Relaxed point defects in AsV3Ag4Hg4O16 (P2)

Each is one defect in a periodic cell, named by the atoms that it adds and removes. Nearby atoms may have rearranged, and its site needn't be the most stable one. Unless it was free, the lattice is the bulk crystal's, which may come from another functional.

V in place of one O atom (Ag12As3Hg12O47V10, charge +1), loosely relaxed in r2SCAN:
84
Lattice="0 10.1509 0 -9.7652 0 5.8866 0.7936 0 11.773" pbc="T T T"
Ag -0.076 0.41 0.136
O -0.917 2.714 0.796
O -2.5 5.318 1.948
O -0.462 7.379 1.989
V -1.443 6.202 2.911
Ag -1.411 9.632 2.865
Ag -4.949 4.906 3.009
Hg -4.732 7.807 2.958
Hg -1.236 2.353 3.329
V -5.746 0.644 3.561
V -3.859 2.155 3.55
O -0.477 5.151 3.829
O -3.941 0.341 3.915
O -2.4 7.302 3.916
O -5.73 2.448 4.033
O -6.98 10.071 4.764
O -0.662 9.77 4.942
O -5.238 7.875 4.962
O -4.323 5.069 5.135
As -3.293 3.739 5.602
Ag -2.86 0.235 5.894
Ag 0.38 5.292 5.867
Hg -2.912 7.033 5.91
V 0.394 8.818 5.869
V -6.217 8.934 5.92
Hg -6.517 2.687 6.024
Ag -6.546 5.545 6.014
O -2.016 4.502 6.456
O -8.835 4.862 6.739
O -4.1 2.701 6.797
O -7.314 7.909 6.789
O -0.528 7.699 6.878
O -5.244 9.878 6.88
O -8.68 0.247 7.827
O -1.952 0.183 7.879
O -3.497 7.394 7.864
O 0.01 2.318 7.951
O -5.542 5.375 7.979
O -6.785 2.42 8.055
Ag -1.216 4.624 8.594
Hg -4.412 3.003 8.847
Ag -7.948 4.699 8.829
Hg -7.836 7.886 8.796
Hg -1.136 7.879 8.831
V -7.738 1.197 8.867
V -1.047 1.221 8.865
V -4.487 6.346 8.877
Ag -4.388 9.836 8.859
O -6.749 0.152 9.746
O -2.116 2.293 9.743
O -3.448 5.334 9.773
O -5.422 7.495 9.83
O -0.102 0.266 9.904
O -8.731 2.24 9.908
O -0.186 4.817 10.637
O -6.91 4.867 10.811
O -8.398 7.737 10.762
O -1.618 7.893 10.816
O -4.891 2.826 10.908
O -3.619 9.974 10.861
As 0.749 3.854 11.664
Ag -2.547 5.403 11.741
Ag -5.977 0.415 11.751
Hg -2.421 2.335 11.806
As -5.898 3.932 11.774
Hg 0.744 7.25 11.756
Hg -5.982 7.343 11.806
V -2.611 8.984 11.784
Hg -9.257 2.167 11.875
O -8.374 9.877 12.639
O -6.811 2.771 12.698
O -4.997 4.975 12.749
O -3.573 7.843 12.734
O -1.658 10.016 12.739
O -3.148 2.621 13.742
O -8.396 5.348 13.721
O -5.246 0.287 13.756
O -6.472 7.516 13.8
Hg -7.428 3.098 14.657
V -7.475 6.387 14.704
Ag -7.813 9.748 14.821
O -6.489 5.429 15.691
O -8.483 7.483 15.668
O -7.915 2.805 16.657

V in place of one O atom (Ag12As3Hg12O47V10, charge +2, atomic moments summing to 0.9 μB), loosely relaxed in r2SCAN:
84
Lattice="0 10.1509 0 -9.7652 0 5.8866 0.7936 0 11.773" pbc="T T T"
Hg -0.006 7.405 0.033
O -0.848 2.717 0.89
O -2.262 5.326 1.648
O -0.371 7.438 2.041
Ag -1.376 9.642 2.627
V -1.379 6.143 2.801
Hg -4.755 7.79 2.947
V -3.829 2.142 3.515
Hg -1.225 2.273 3.482
O -4.182 0.303 3.729
V -5.953 0.651 3.729
O -0.488 5.046 3.753
O -2.514 7.065 3.793
O -5.728 2.371 3.993
O -0.813 9.572 4.724
O -5.339 7.819 4.921
O -4.518 5.026 5.091
O -6.918 10.126 5.077
As -3.431 3.729 5.502
Ag -2.73 0.37 5.746
Hg -2.884 6.935 5.825
V 0.256 8.794 5.791
As -9.748 3.889 5.898
Ag -9.713 0.431 6.001
Ag -6.647 5.661 5.983
V -6.028 8.9 6.062
Hg -6.594 2.906 6.252
O -2.146 4.44 6.36
O -4.294 2.698 6.665
O -4.807 9.77 6.801
O -8.813 4.927 6.868
O -0.668 7.768 6.886
O -7.075 7.941 7.028
O -8.595 0.266 7.814
O -1.781 0.314 7.78
O -3.552 7.277 7.754
O 0.112 2.494 8.032
O -5.625 5.305 7.978
O -6.51 2.143 8.28
Ag -1.151 4.718 8.5
V -0.964 1.321 8.849
V -4.483 6.233 8.813
Hg -1.222 7.95 8.833
Hg -4.303 2.905 8.853
Ag -7.9 4.622 8.934
Ag -4.356 9.825 8.852
V -7.691 1.089 8.982
Hg -7.781 7.817 8.957
O -3.378 5.165 9.595
O -2.161 2.276 9.698
O -0.057 0.365 9.93
O -8.749 2.2 9.927
O -5.284 7.39 9.86
O -6.865 10.093 9.9
O -0.053 4.738 10.623
O -1.686 7.936 10.809
O -6.798 4.838 10.856
O -8.498 7.596 10.862
O -3.773 9.989 10.858
O -4.814 2.745 11.011
Ag -2.46 5.425 11.535
Ag -9.372 5.294 11.649
V -2.686 9.052 11.747
Ag -5.915 0.466 11.841
Hg -2.266 2.444 11.792
As -5.789 3.9 11.825
Hg -5.965 7.267 11.798
Hg -9.134 2.273 11.944
O -8.563 9.974 12.441
O -1.739 0.006 12.637
O -4.841 4.991 12.713
O -3.609 7.939 12.74
O -6.759 2.844 12.811
O -8.64 5.503 13.712
O -3.04 2.758 13.761
O -6.573 7.487 13.752
O -5.842 0.281 14.039
Ag -8.004 9.753 14.637
V -7.628 6.454 14.69
Hg -7.378 3.211 14.783
Ag -4.262 4.932 14.768
O -6.658 5.431 15.641
O -8.518 7.612 15.713
O -7.725 2.866 16.857

V in place of one Hg atom (Ag12As3Hg11O48V10, charge +3), loosely relaxed in r2SCAN:
84
Lattice="0 10.1509 0 -9.7652 0 5.8866 0.7936 0 11.773" pbc="T T T"
O -0.817 2.577 0.97
O -2.278 5.296 1.974
O -0.259 7.518 1.997
Hg -1.636 2.927 2.871
V -1.366 6.307 2.963
Hg -4.94 7.858 3.054
Ag -1.874 9.929 3.148
O -5.947 2.413 3.845
O -0.398 5.359 3.929
O -2.393 7.389 3.872
O -4.109 0.202 4.003
O -2.164 2.709 4.871
O -4.023 4.873 4.868
O -0.71 9.987 5.019
O -5.525 7.844 5.059
O -7.483 9.895 5.3
Hg -6.41 2.33 5.826
As -3.034 3.878 5.806
Hg 0.327 2.28 5.872
Ag -6.314 5.465 5.878
Hg -2.909 7.27 5.865
Ag -3.093 0.346 5.983
V -6.373 8.945 6.113
O -1.983 4.858 6.691
O -0.344 7.729 6.67
O -3.953 2.779 6.785
O -9.043 4.98 6.753
O -5.324 9.957 6.955
O -7.305 7.962 7.437
O -7.1 2.427 7.756
O -0.131 2.364 7.847
O -1.961 0.089 7.853
O -5.466 5.423 7.852
O -3.356 7.422 7.853
O -8.907 10.121 8.062
V -8.623 8.426 8.425
Ag -7.735 4.813 8.64
Ag -1.186 4.63 8.737
Hg -1.022 7.917 8.702
V -1.045 1.162 8.791
V -7.873 1.328 8.835
Hg -4.432 3.04 8.8
V -4.426 6.377 8.814
Ag -4.43 9.807 8.983
O 0.058 0.226 9.669
O -6.748 0.532 9.739
O -3.498 5.312 9.748
O -2.129 2.157 9.766
O -8.936 2.29 9.774
O -5.314 7.541 9.782
O -8.44 8.138 10.106
O -5.069 2.775 10.769
O -0.454 4.648 10.829
O -7.026 4.87 10.789
O -1.494 7.764 10.779
O -3.51 9.817 11.001
Hg 0.575 6.839 11.516
V -9.337 8.942 11.579
Hg -2.678 2.072 11.726
As 0.686 3.786 11.74
As -6.006 3.894 11.71
Hg -5.863 7.348 11.713
Ag -5.987 0.421 11.821
Ag 0.732 0.368 11.789
Ag -9.307 5.38 11.824
Ag -2.695 5.314 11.851
V -2.453 8.809 11.864
O -8.258 9.84 12.48
O -4.992 4.874 12.646
O -6.882 2.738 12.658
O -1.395 9.795 12.764
O -3.37 7.729 12.906
O -3.149 2.123 13.708
O -6.414 7.426 13.665
O -8.392 5.283 13.803
O -5.312 0.16 13.915
Hg -7.523 3.046 14.65
V -4.235 1.179 14.739
Ag -4.141 4.667 14.654
V -7.427 6.387 14.667
Ag -7.504 9.832 14.782
O -8.448 7.552 15.519
O -6.484 5.471 15.737
O -8.054 2.782 16.685

V in place of one Hg atom (Ag12As3Hg11O48V10, charge +2, atomic moments summing to 0.9 μB), loosely relaxed in r2SCAN:
84
Lattice="0 10.1509 0 -9.7652 0 5.8866 0.7936 0 11.773" pbc="T T T"
Ag -0.033 0.363 0.05
O -0.839 2.646 0.934
O -2.272 5.312 1.98
O -0.287 7.489 2.023
Hg -1.61 2.951 2.865
V -1.359 6.321 2.98
Hg -4.922 7.857 3.003
Ag -1.785 9.903 3.097
O -5.928 2.39 3.836
O -4.056 0.204 3.946
O -2.405 7.402 3.886
O -0.421 5.354 3.968
O -2.139 2.718 4.872
O -4.017 4.863 4.886
O -5.498 7.826 5
O -0.788 9.981 5.05
O -7.433 9.92 5.201
V 0.364 8.945 5.73
Hg -6.423 2.287 5.809
As -3.028 3.862 5.818
Hg 0.335 2.252 5.859
Ag -6.326 5.448 5.897
Hg -2.946 7.256 5.869
Ag -3.074 0.336 5.979
V -6.353 8.946 6.045
O -2.007 4.833 6.744
O -0.389 7.714 6.719
O -3.945 2.741 6.774
O -8.925 4.961 6.772
O -5.283 9.946 6.887
O -7.272 7.961 7.287
O -7.046 2.378 7.762
O -0.101 2.351 7.84
O -1.948 0.104 7.893
O -5.467 5.342 7.88
O -3.415 7.403 7.854
O -8.864 10.119 8.031
V -8.509 8.374 8.477
Ag -7.781 4.753 8.705
Hg -1.033 7.885 8.724
V -1.03 1.186 8.812
V -7.862 1.278 8.821
Hg -4.47 3.016 8.783
Ag -1.188 4.658 8.794
V -4.468 6.357 8.824
Ag -4.423 9.8 8.922
O 0.056 0.263 9.725
O -6.769 0.438 9.737
O -8.943 2.249 9.753
O -2.115 2.223 9.751
O -3.521 5.341 9.794
O -5.402 7.512 9.762
O -8.512 8.127 10.223
O -5.088 2.766 10.761
O -0.359 4.802 10.849
O -7.035 4.867 10.809
O -1.528 7.798 10.759
O -3.542 9.855 10.943
Hg -2.659 2.115 11.711
As -6.007 3.885 11.715
As 0.728 3.855 11.741
Hg 0.673 7.052 11.654
Hg -5.937 7.347 11.705
Ag -6.007 0.384 11.806
V -2.501 8.838 11.816
Ag -9.348 5.358 11.867
Ag -2.675 5.356 11.865
O -8.318 9.858 12.511
O -6.885 2.725 12.656
O -4.997 4.866 12.651
O -1.463 9.813 12.746
O -3.44 7.739 12.83
O -3.126 2.166 13.694
O -6.477 7.44 13.663
O -8.412 5.275 13.836
O -5.263 0.166 13.865
Hg -7.521 3.032 14.645
V -4.2 1.184 14.706
Ag -4.139 4.66 14.664
V -7.435 6.375 14.691
Ag -7.512 9.821 14.758
O -8.434 7.514 15.599
O -6.437 5.458 15.704
O -8.057 2.813 16.672

As in place of one O atom (Ag12As4Hg12O47V9, charge +1), loosely relaxed in r2SCAN:
84
Lattice="0 10.1509 0 -9.7652 0 5.8866 0.7936 0 11.773" pbc="T T T"
O -1.131 2.842 0.737
O -2.47 5.325 1.942
O -0.414 7.325 2.054
Ag -1.464 9.451 2.749
Hg -1.386 2.375 2.767
Ag -4.773 4.712 2.959
V -1.482 6.215 2.968
Hg -4.861 7.86 3.004
O -5.931 2.417 3.832
O -0.59 5.15 3.949
O -2.445 7.355 3.927
O -4.065 0.202 3.961
O -0.632 9.978 4.809
O -5.48 7.705 4.949
O -4.056 4.909 5.01
O -7.254 9.971 4.952
As -1.381 1.538 5.056
Hg -6.366 2.287 5.845
As -2.943 3.804 5.758
Ag -3.38 0.474 5.933
Ag -6.347 5.352 5.853
Ag 0.328 5.44 5.881
Hg -3.044 7.083 5.917
Hg -9.751 7.271 5.92
V -6.344 8.904 5.899
V 0.354 8.937 5.901
O -3.99 2.776 6.775
O -2.117 4.876 6.841
O -5.22 9.812 6.837
O -8.812 4.829 6.876
O -7.392 7.944 6.901
O -0.66 7.928 6.867
O -2.031 0.426 7.643
O -8.99 0.5 7.872
O -6.647 2.146 7.86
O -5.633 5.419 7.925
O -3.547 7.405 7.917
O 0.084 2.384 8.056
V -7.809 1.26 8.822
V -1.078 1.285 8.782
Hg -4.466 3.039 8.795
Ag -1.167 4.713 8.806
Ag -7.91 4.738 8.904
V -4.574 6.347 8.871
Hg -7.852 7.919 8.906
Hg -1.153 7.902 8.864
Ag -4.553 9.795 8.895
O -0.231 0.152 9.716
O -2.143 2.324 9.726
O -7.035 0.083 9.79
O -8.518 2.523 9.815
O -3.636 5.289 9.816
O -5.5 7.512 9.841
O -0.063 4.944 10.711
O -5.101 2.738 10.817
O -1.686 7.724 10.831
O -3.609 9.923 10.812
O -6.878 4.98 10.892
O -8.485 7.78 10.882
Ag -5.976 0.345 11.701
Hg -2.677 2.206 11.709
As 0.778 3.9 11.743
Ag -2.496 5.383 11.691
As -5.88 3.944 11.77
Hg -5.963 7.332 11.833
V -2.605 8.922 11.752
Hg -8.945 2.53 11.916
O -1.558 9.945 12.597
O -4.829 4.851 12.718
O -8.428 9.924 12.712
O -6.849 2.872 12.756
O -3.577 7.906 12.799
O -3.138 2.209 13.717
O -8.523 5.466 13.719
O -5.217 0.271 13.76
O -6.49 7.467 13.81
V -4.199 1.228 14.696
V -7.533 6.398 14.736
Hg -7.397 3.124 14.807
Ag -7.522 9.854 14.77
O -6.593 5.339 15.682
O -8.478 7.537 15.701
O -8.024 2.73 16.788
Ag -8.965 0.385 17.56

As in place of one O atom (Ag12As4Hg12O47V9, charge +3), loosely relaxed in r2SCAN:
84
Lattice="0 10.1509 0 -9.7652 0 5.8866 0.7936 0 11.773" pbc="T T T"
O -0.981 2.777 0.967
O -2.528 5.439 1.956
O -0.439 7.449 1.977
Hg -1.647 3.134 2.922
V -1.501 6.376 2.922
Ag -1.899 9.717 2.924
V -4.929 1.231 3.002
Hg -4.908 7.915 3.029
O -5.953 2.4 3.851
O -0.57 5.319 3.865
O -2.414 7.526 3.91
O -3.993 0.252 4.043
O -0.286 9.895 4.657
O -2.148 2.803 4.928
O -3.974 4.969 4.924
O -7.344 9.766 4.911
O -5.298 7.939 5.068
Ag -2.961 0.496 5.848
Hg -6.309 2.611 5.849
Ag 0.375 5.291 5.841
Ag -6.388 5.466 5.82
As -2.997 3.968 5.875
Hg -2.945 7.292 5.899
As -9.737 3.869 5.97
V -6.473 8.834 5.959
O -7.452 7.64 6.727
O -3.95 2.868 6.824
O -1.987 4.933 6.826
O -0.609 7.984 6.832
O -8.717 4.797 6.95
O -5.806 9.898 7.348
O -8.485 0.278 7.385
O -1.916 0.523 7.659
O -5.463 5.404 7.767
O -6.789 2.397 7.876
O -3.549 7.554 7.872
V -7.094 0.713 8.14
O 0.054 2.56 8.273
Ag -3.927 9.833 8.67
V -4.525 6.383 8.777
Hg -7.925 7.398 8.789
Hg -1.095 7.96 8.835
V -1.051 1.338 8.878
Hg -4.343 3.088 8.874
Ag -7.809 4.465 8.871
Ag -1.065 4.795 8.879
O -0.187 0.142 9.708
O -3.539 5.358 9.705
O -5.616 7.388 9.75
O -7.558 0.565 9.88
As -9.281 1.233 9.915
O -2.183 2.263 9.861
O -5.062 2.656 10.813
O -8.386 7.544 10.849
O -1.747 7.768 10.776
O -7.036 4.694 10.854
O -0.088 4.928 10.902
O -3.808 9.819 10.867
Ag -5.937 0.37 11.703
Ag 0.663 0.375 11.67
Ag -2.555 5.389 11.683
Hg 0.691 7.29 11.713
V -9.217 8.774 11.729
Hg -2.624 2.187 11.845
As -5.94 3.794 11.78
Hg -5.912 7.215 11.788
V -2.702 8.88 11.762
Hg -9.216 2.376 12.093
O -4.932 4.87 12.606
O -8.153 9.714 12.603
O -1.661 9.941 12.593
O -6.75 2.69 12.825
O -3.577 7.787 12.823
O -8.479 5.379 13.709
O -5.071 0.195 13.842
O -3.08 2.286 13.829
O -6.437 7.404 13.781
Ag -4.074 4.753 14.661
V -7.508 6.345 14.697
Ag -7.418 9.769 14.679
Hg -7.395 3.066 14.831
O -8.517 7.472 15.61
O -6.56 5.319 15.682
O -8.026 2.714 16.849

As in place of one O atom (Ag12As4Hg12O47V9, charge -1), loosely relaxed in r2SCAN:
84
Lattice="0 10.1509 0 -9.7652 0 5.8866 0.7936 0 11.773" pbc="T T T"
O -1.058 2.944 0.799
O -2.547 5.41 1.891
O -0.535 7.438 2.024
Ag -1.542 9.641 2.825
Hg -1.187 2.555 2.876
V -1.554 6.297 2.921
Hg -4.887 7.826 2.946
Ag -4.771 4.65 2.995
O -4.082 0.076 3.835
O -5.922 2.329 3.814
O -0.616 5.219 3.844
O -2.507 7.398 3.92
O -0.54 10.011 4.809
O -5.523 7.612 4.901
O -7.288 9.894 4.865
O -3.941 4.901 5.007
As -1.517 1.603 5.131
Hg -6.206 2.181 5.837
As -2.816 3.849 5.821
Ag -6.323 5.276 5.773
Ag 0.323 5.482 5.782
V -6.436 8.797 5.83
Ag -9.745 0.35 5.923
As -9.682 3.934 5.881
Hg -3.06 7.145 5.92
V 0.353 8.965 5.89
Ag -3.481 0.418 6.214
O -3.89 2.871 6.846
O -7.52 7.855 6.824
O -0.701 7.941 6.829
O -5.384 9.67 6.841
O -8.788 4.968 6.876
O -2.072 4.994 6.891
O -1.656 0.437 7.714
O -6.436 2.03 7.837
O -5.609 5.453 7.846
O -8.899 0.428 7.858
O -3.555 7.459 7.924
O 0.222 2.372 8.454
V -7.697 1.22 8.778
Ag -1.099 4.677 8.812
V -4.591 6.369 8.834
Hg -1.141 7.925 8.834
Hg -4.409 3.055 8.862
Ag -7.899 4.753 8.893
Hg -7.933 7.939 8.85
Ag -4.596 9.793 8.85
V -0.963 1.248 9.013
O -8.365 2.503 9.651
O -6.975 0.036 9.801
O -2.219 2.249 9.811
O -3.667 5.313 9.804
O -5.562 7.497 9.782
O -0.209 0.053 9.977
O 0.04 4.927 10.682
O -3.59 9.839 10.719
O -1.657 7.684 10.813
O -5.133 2.711 10.852
O -6.843 5.012 10.853
O -8.496 7.787 10.853
Ag -6.029 0.318 11.688
Ag -2.543 5.338 11.656
V -2.643 8.856 11.715
Hg -2.618 2.208 11.806
As -5.958 3.907 11.769
Hg -6.025 7.329 11.786
Hg 0.742 7.281 11.774
Hg -9.184 2.587 11.964
O -7.051 2.895 12.683
O -3.654 7.824 12.714
O -8.41 9.915 12.726
O -1.694 9.885 12.656
O -4.926 4.758 12.787
O -5.157 0.288 13.623
O -8.554 5.514 13.64
O -3.037 2.233 13.799
O -6.495 7.457 13.787
V -4.146 1.166 14.646
V -7.55 6.373 14.689
Ag -7.537 9.873 14.731
Hg -7.338 3.039 14.844
O -6.615 5.273 15.606
O -8.471 7.504 15.663
O -7.849 2.766 16.938

As in place of one O atom (Ag12As4Hg12O47V9, charge -3), loosely relaxed in r2SCAN:
84
Lattice="0 10.1509 0 -9.7652 0 5.8866 0.7936 0 11.773" pbc="T T T"
O -1.04 2.973 0.829
O -0.829 7.247 1.77
O -2.844 5.292 1.895
Ag -0.966 9.482 2.561
V -1.743 6.194 2.805
Hg -1.133 2.474 2.896
V -4.884 1.2 3.028
Ag -4.919 4.707 3.138
O -0.778 5.107 3.703
O -2.565 7.366 3.822
O -5.894 2.437 3.868
O -4.046 0.207 4.079
O -0.429 9.987 4.74
O -7.054 10.113 4.695
O -5.409 7.643 4.798
As -1.46 1.407 5.094
O -4.068 4.905 5.131
Ag 0.37 5.537 5.535
As -2.825 3.831 5.744
V -6.403 8.849 5.657
Ag -6.431 5.38 5.793
Hg -3.084 7.127 5.825
Ag -9.585 0.337 5.912
Hg -6.16 2.248 5.907
V 0.292 9.037 6.092
O -7.664 7.928 6.265
Ag -3.504 0.342 6.421
O -8.72 4.925 6.748
O -1.963 4.977 6.729
O -3.771 2.833 6.875
O -0.992 8.133 6.859
O -5.471 9.53 6.924
O -8.674 0.44 7.819
O -3.547 7.385 7.833
O -1.753 0.531 7.86
O -6.258 1.994 7.918
O -5.644 5.452 7.894
O 0.201 2.421 8.487
Ag -1.068 4.706 8.69
V -7.589 1.267 8.846
V -4.527 6.329 8.809
Hg -7.997 7.617 8.807
Hg -4.292 3.04 8.903
Ag -7.977 4.832 8.916
Hg -1.294 8.016 8.867
Ag -4.731 9.77 8.954
V -0.973 1.329 9.116
O -8.346 2.61 9.553
O -3.513 5.246 9.691
O -5.264 7.522 9.834
O -6.966 0.201 10.025
O -2.158 2.368 9.955
O -0.243 0.129 10.091
O 0.015 4.846 10.618
O -3.517 9.972 10.722
O -5.061 2.689 10.906
O -6.717 5.007 10.858
O -1.657 7.751 10.864
O -8.485 7.818 11.407
Ag -2.642 5.346 11.632
Hg 0.73 7.159 11.601
Hg -6.122 7.332 11.705
V -2.655 8.931 11.741
As -5.922 3.87 11.807
Ag -6.038 0.323 11.907
Hg -2.615 2.253 11.943
Hg -9.236 2.615 11.951
O -3.747 7.858 12.6
O -7.067 2.861 12.656
O -1.765 9.88 12.808
O -4.902 4.658 12.879
O -8.587 10.08 12.967
O -8.573 5.446 13.473
O -4.999 0.243 13.738
O -6.507 7.387 13.753
O -2.96 2.227 13.95
V -7.632 6.326 14.567
Hg -4.121 7.848 14.601
Hg -7.313 2.966 14.829
Ag -7.522 9.929 14.785
O -8.619 7.481 15.439
O -6.757 5.246 15.574
O -7.872 2.662 16.922
As -8.879 3.886 17.593

As in place of one Ag atom (Ag11As4Hg12O48V9, charge +2), loosely relaxed in r2SCAN:
84
Lattice="0 10.1509 0 -9.7652 0 5.8866 0.7936 0 11.773" pbc="T T T"
O -0.964 2.754 0.91
O -2.364 5.377 2.029
O -0.617 7.797 2.108
As -1.16 9.545 2.498
Hg -1.633 3.068 2.879
V -1.468 6.392 3.04
Hg -4.824 7.937 3.147
O -4.041 0.111 3.789
O -5.933 2.302 3.79
O -0.391 5.467 3.923
O -2.501 7.36 4.028
O -4.091 4.865 4.824
O -2.179 2.752 4.879
O -0.276 9.869 4.925
O -5.402 7.795 5.142
O -7.357 9.927 5.104
Ag -3.046 0.295 5.665
Hg -6.455 2.188 5.778
As -3.122 3.885 5.791
Hg 0.296 2.192 5.876
Ag -6.297 5.383 5.988
Hg -9.626 7.235 5.986
Hg -2.924 7.317 6.053
V -6.379 8.903 6.079
O -4.091 2.782 6.715
O -2.129 4.874 6.732
O -9.001 4.997 6.803
O -0.541 7.838 6.89
O -7.429 7.818 7.025
O -5.416 9.88 7.049
O -2.221 0.344 7.615
O -7.252 2.199 7.694
O -9.36 0.124 7.906
O -0.104 2.275 7.879
O -5.44 5.387 7.972
O -3.403 7.45 8.045
V -1.262 1.192 8.699
Hg -4.58 2.968 8.741
Ag -7.835 4.68 8.679
Ag -1.117 4.653 8.681
V -8.145 1.198 8.775
Hg -0.965 7.807 8.906
V -4.393 6.312 8.953
Hg -7.69 7.744 9.047
Ag -4.404 9.812 8.973
O -0.447 0.055 9.648
O -7.104 0.255 9.667
O -2.284 2.283 9.661
O -9 2.329 9.759
O -3.441 5.228 9.83
O -5.32 7.422 9.971
O -5.179 2.651 10.722
O -0.319 4.817 10.732
O -7.059 4.789 10.752
O -1.582 7.599 10.887
O -3.4 9.806 10.912
O -8.178 7.69 11.014
Ag -6.059 0.355 11.616
Hg -2.657 2.222 11.662
As -6.055 3.808 11.679
As 0.685 3.898 11.721
Ag -2.537 5.318 11.829
Ag -9.287 5.403 11.839
V -2.384 8.824 11.816
V -9.195 8.875 11.875
Hg -5.792 7.241 11.954
O -6.959 2.697 12.646
O -5.009 4.779 12.589
O -1.131 9.83 12.643
O -8.212 9.848 12.857
O -3.259 7.921 12.975
O -5.128 0.257 13.607
O -3.041 2.216 13.666
O -8.329 5.335 13.815
O -6.246 7.354 13.948
V -4.149 1.19 14.602
Ag -4.186 4.631 14.615
Hg -7.542 2.981 14.658
V -7.369 6.302 14.832
Ag -7.323 9.822 14.817
O -8.372 7.448 15.731
O -6.5 5.268 15.846
O -8.09 2.791 16.708
Ag -8.809 0.411 17.235

As in place of one Hg atom (Ag12As4Hg11O48V9, charge +1), loosely relaxed in r2SCAN:
84
Lattice="0 10.1509 0 -9.7652 0 5.8866 0.7936 0 11.773" pbc="T T T"
Ag -0.02 0.287 0.294
O -0.797 2.697 1.059
O -2.254 5.545 1.787
O -0.137 7.51 2.035
V -1.359 6.407 2.907
Hg -1.44 2.982 3.041
Ag -4.903 4.696 3.03
Ag -1.731 9.926 3.009
V -4.822 1.251 3.065
O -2.436 7.466 3.785
O -5.876 2.419 3.902
O -0.548 5.293 3.883
O -3.931 0.34 4.162
O -7.375 10.064 4.708
O -5.483 7.833 4.771
O -2.013 2.766 5.046
O -3.883 4.911 4.964
O -0.905 10.023 5.016
V -6.539 8.946 5.662
V 0.209 8.954 5.734
Ag -6.422 5.449 5.752
Hg -3.063 7.319 5.755
Hg -6.38 2.215 5.886
As -2.954 3.899 5.947
Ag 0.312 5.34 5.86
As -9.694 3.853 5.988
Ag -3.051 0.356 6.175
O -7.74 7.943 6.498
O -0.618 7.728 6.691
O -5.656 9.802 6.83
O -3.935 2.778 6.85
O -8.71 4.872 6.901
O -1.986 4.854 6.933
O -5.554 5.379 7.743
O -3.545 7.45 7.752
O -6.969 2.207 7.862
O -0.007 2.286 7.989
O -1.954 0.154 8.063
O -8.646 9.858 8.163
As -8.205 8.069 8.454
V -4.573 6.375 8.706
Hg -1.152 7.871 8.693
Ag -4.498 9.791 8.731
V -7.762 1.102 8.941
Hg -4.43 3.013 8.873
Ag -7.748 4.661 8.873
V -1.026 1.233 8.993
Ag -1.131 4.679 8.962
O -5.555 7.516 9.613
O -3.631 5.368 9.707
O -8.857 2.098 9.849
O -6.645 0.385 9.923
O -2.085 2.364 9.876
O -0.051 0.324 10.01
O -8.723 8.083 10.367
O -1.536 7.792 10.737
O -3.528 9.883 10.736
O -5.012 2.738 10.859
O -6.905 4.869 10.893
O -0.144 4.859 10.948
Hg 0.666 7.117 11.594
Hg -6.116 7.356 11.553
Ag -2.673 5.426 11.709
V -2.573 8.881 11.697
As -5.91 3.866 11.818
Hg -9.335 2.152 11.872
Hg -2.558 2.223 11.862
Ag -5.926 0.355 11.974
O -3.599 7.767 12.596
O -8.461 9.88 12.553
O -4.866 4.808 12.746
O -1.603 9.842 12.72
O -6.827 2.731 12.751
O -6.566 7.405 13.535
O -8.527 5.25 13.684
O -4.906 0.172 13.871
O -2.931 2.269 13.873
V -7.55 6.338 14.545
Hg -4.191 7.856 14.556
Ag -7.614 9.872 14.57
Hg -7.449 3.017 14.76
O -8.535 7.47 15.434
O -6.563 5.392 15.568
O -8.005 2.753 16.789

As in place of one V atom (Ag12As4Hg12O48V8, charge -2), relaxed in r2SCAN:
84
Lattice="0 10.1509 0 -9.7652 0 5.8866 0.7936 0 11.773" pbc="T T T"
O -0.925 2.729 0.88
O -2.455 5.35 1.965
O -0.492 7.468 1.997
Hg -1.453 2.918 2.941
V -1.47 6.337 2.932
Ag -1.474 9.886 2.941
Ag -4.871 4.673 2.956
O -5.88 2.326 3.822
O -3.909 0.221 3.911
O -0.486 5.328 3.88
O -2.456 7.434 3.89
O -3.962 4.883 4.942
O -5.368 7.792 4.913
O -7.359 9.88 4.909
O -0.583 9.89 4.941
O -2.04 2.733 4.985
Ag -9.728 0.407 5.873
Ag -2.992 0.371 5.887
Hg -6.369 2.183 5.871
Hg 0.384 2.188 5.902
As -2.994 3.861 5.885
Ag -6.398 5.353 5.9
Hg -2.989 7.234 5.881
Hg -9.741 7.273 5.893
V -6.368 8.889 5.868
V 0.387 8.889 5.907
O -3.946 2.732 6.788
O -8.824 4.911 6.811
O -2.029 4.885 6.828
O -7.335 7.775 6.82
O -5.4 9.893 6.833
O -0.615 7.789 6.858
O -8.834 0.155 7.888
O -2.075 0.222 7.862
O -6.925 2.318 7.922
O -5.493 5.326 7.89
O -3.528 7.437 7.873
O -0.105 2.329 7.951
As -7.874 1.188 8.83
Hg -4.53 2.919 8.83
Ag -7.871 4.619 8.826
Ag -1.109 4.677 8.811
V -4.508 6.337 8.835
Hg -1.12 7.895 8.839
Hg -7.871 8.005 8.832
Ag -4.505 9.877 8.834
V -1.12 1.214 8.856
O -8.829 2.315 9.737
O -6.909 0.159 9.771
O -0.165 0.202 9.824
O -2.138 2.336 9.774
O -3.52 5.352 9.801
O -5.484 7.466 9.772
O -6.927 4.909 10.845
O -0.197 4.876 10.8
O -8.405 7.779 10.843
O -1.606 7.797 10.826
O -3.569 9.903 10.814
O -5.054 2.731 10.891
Ag -6.019 0.399 11.787
Hg -2.593 2.212 11.774
As -5.975 3.881 11.791
As 0.786 3.881 11.752
Ag -9.351 5.353 11.756
Ag -2.596 5.389 11.773
Hg -6.003 7.259 11.767
V -2.597 8.905 11.775
O -6.94 2.754 12.687
O -4.996 4.879 12.744
O -3.585 7.787 12.719
O -1.626 9.897 12.743
O -8.394 9.886 12.755
O -5.024 0.197 13.722
O -3.05 2.333 13.773
O -8.462 5.346 13.754
O -6.497 7.452 13.771
V -4.07 1.212 14.691
Hg -7.477 2.943 14.715
V -7.48 6.34 14.718
Hg -4.08 7.892 14.703
Ag -7.471 9.853 14.714
O -6.497 5.342 15.676
O -8.466 7.45 15.666
O -8.014 2.755 16.743
